Relaxed structures: R-3 MgPSe3(0001) on C2/m Ga2O3(100)

1 cell of MgPSe3(0001) on 2 of Ga2O3(100), with [11-20] along [010]; the film is strained by +4.9% and −4.9% in the plane and +0.5% along its normal. The learned potential PET-MAD placed the film on the substrate, for up to three pairs of terminations. DFT then relaxed up to 6 Å on each side of the interface, with the rest of the substrate held and the rest of the film rigid, and the same atoms of each slab alone.

The interface (32 Ga, 6 Mg, 48 O, 6 P and 18 Se atoms), relaxed in r2SCAN+rVV10:
110
Lattice="-6.0793 0 0 -3.0397 -5.807 0 0 0 56" pbc="T T F"
O -7.601 -4.588 7.22
O -4.562 -4.588 7.22
O -4.56 -1.285 7.238
O -1.52 -1.285 7.238
Ga -6.081 -0.03 7.497
Ga -3.042 -0.03 7.497
Ga -7.6 -2.941 8.098
Ga -4.56 -2.941 8.098
O -6.08 -2.953 9.16
O -3.04 -2.953 9.16
O -6.079 -0.007 9.388
O -3.04 -0.007 9.388
Ga -4.559 -0.038 10.402
Ga -1.52 -0.038 10.402
Ga -6.081 -2.849 11.108
Ga -3.042 -2.849 11.108
O -4.561 -1.654 11.243
O -1.522 -1.654 11.243
O -7.6 -4.234 11.313
O -4.561 -4.234 11.313
O -6.079 -3.058 13.132
O -3.04 -3.058 13.132
O -6.079 -5.666 13.22
O -3.04 -5.666 13.22
Ga -7.599 -4.454 13.3
Ga -4.559 -4.454 13.3
Ga -6.079 -1.466 14.107
Ga -3.04 -1.466 14.107
O -4.559 -1.508 15.146
O -1.52 -1.508 15.146
O -7.599 -4.322 15.23
O -4.559 -4.322 15.23
Ga -6.079 -4.365 16.269
Ga -3.04 -4.365 16.269
Ga -4.559 -1.377 17.077
Ga -1.52 -1.377 17.077
O -6.079 -2.772 17.245
O -3.04 -2.772 17.245
O -6.079 -0.164 17.157
O -3.04 -0.164 17.157
O -4.559 -1.601 19.073
O -1.52 -1.601 19.073
O -7.599 -4.208 19.161
O -4.559 -4.208 19.161
Ga -6.079 -2.996 19.241
Ga -3.04 -2.996 19.241
Ga -4.559 -0.008 20.049
Ga -1.52 -0.008 20.049
O -6.079 -0.051 21.088
O -3.04 -0.051 21.088
O -6.079 -2.864 21.171
O -3.04 -2.864 21.171
Ga -7.599 -2.907 22.21
Ga -4.559 -2.907 22.21
Ga -6.079 -5.726 23.018
Ga -3.04 -5.726 23.018
O -7.599 -4.514 23.098
O -4.559 -4.514 23.098
O -4.559 -1.315 23.186
O -1.52 -1.315 23.186
O -6.081 -0.14 25.006
O -3.04 -0.141 25.006
O -6.079 -2.724 25.076
O -3.042 -2.724 25.077
Ga -4.561 -1.525 25.198
Ga -1.521 -1.528 25.195
Ga -6.076 -4.337 25.924
Ga -3.045 -4.337 25.925
O -7.6 -4.372 26.933
O -4.561 -4.365 26.946
O -4.56 -1.423 27.145
O -1.521 -1.423 27.136
Ga -6.084 -1.435 28.196
Ga -3.037 -1.435 28.195
Ga -7.6 -4.351 28.822
Ga -4.559 -4.339 28.848
O -6.071 -5.601 29.077
O -3.041 -5.6 29.074
O -6.092 -3.086 29.056
O -3.035 -3.085 29.058
Se -4.564 -3.894 31.946
Se -1.54 -1.811 31.928
Se -7.665 -5.729 31.961
P -5.576 -5.761 32.551
Mg -5.577 -1.861 33.649
Mg -2.514 -3.805 33.673
P -5.551 -5.745 34.768
Se -3.469 -5.757 35.379
Se -6.534 -3.863 35.369
Se -3.526 -1.804 35.372
Se -7.382 -5.706 38.681
Se -4.362 -3.797 38.67
Se -1.263 -1.962 38.674
P -2.282 -3.821 39.283
Mg -5.318 -5.747 40.365
Mg -5.323 -1.895 40.417
P -2.28 -3.821 41.502
Se -3.302 -5.681 42.109
Se -6.279 -3.847 42.114
Se -3.259 -1.937 42.101
Se -4.106 -3.782 45.388
Se -1.103 -1.897 45.388
Se -4.094 -0.042 45.381
P -5.098 -1.905 45.994
Mg -5.087 -5.782 47.103
Mg -2.047 -3.834 47.091
P -5.077 -1.9 48.209
Se -6.077 -3.769 48.813
Se -2.993 -1.906 48.814
Se -6.069 -0.026 48.815

The strained slab of R-3 MgPSe3(0001) alone (6 Mg, 6 P and 18 Se atoms), relaxed in r2SCAN+rVV10:
30
Lattice="-6.0793 0 0 -3.0397 -5.807 0 0 0 30.24" pbc="T T F"
Se -7.662 -5.737 6.688
Se -4.575 -3.879 6.684
Se -1.547 -1.808 6.684
P -5.579 -5.745 7.291
Mg -2.53 -3.808 8.409
Mg -5.567 -1.873 8.39
P -5.559 -5.743 9.512
Se -3.474 -5.756 10.114
Se -6.547 -3.864 10.112
Se -3.526 -1.8 10.123
Se -7.392 -5.704 13.41
Se -4.372 -3.795 13.399
Se -1.274 -1.96 13.403
P -2.293 -3.82 14.012
Mg -5.329 -5.746 15.094
Mg -5.333 -1.894 15.146
P -2.29 -3.819 16.231
Se -3.312 -5.679 16.838
Se -6.29 -3.846 16.842
Se -3.269 -1.936 16.83
Se -4.116 -3.781 20.117
Se -1.113 -1.895 20.117
Se -4.104 -0.04 20.11
P -5.108 -1.904 20.723
Mg -5.097 -5.781 21.832
Mg -2.058 -3.832 21.82
P -5.087 -1.898 22.938
Se -6.088 -3.768 23.542
Se -3.004 -1.904 23.543
Se -6.08 -0.025 23.544
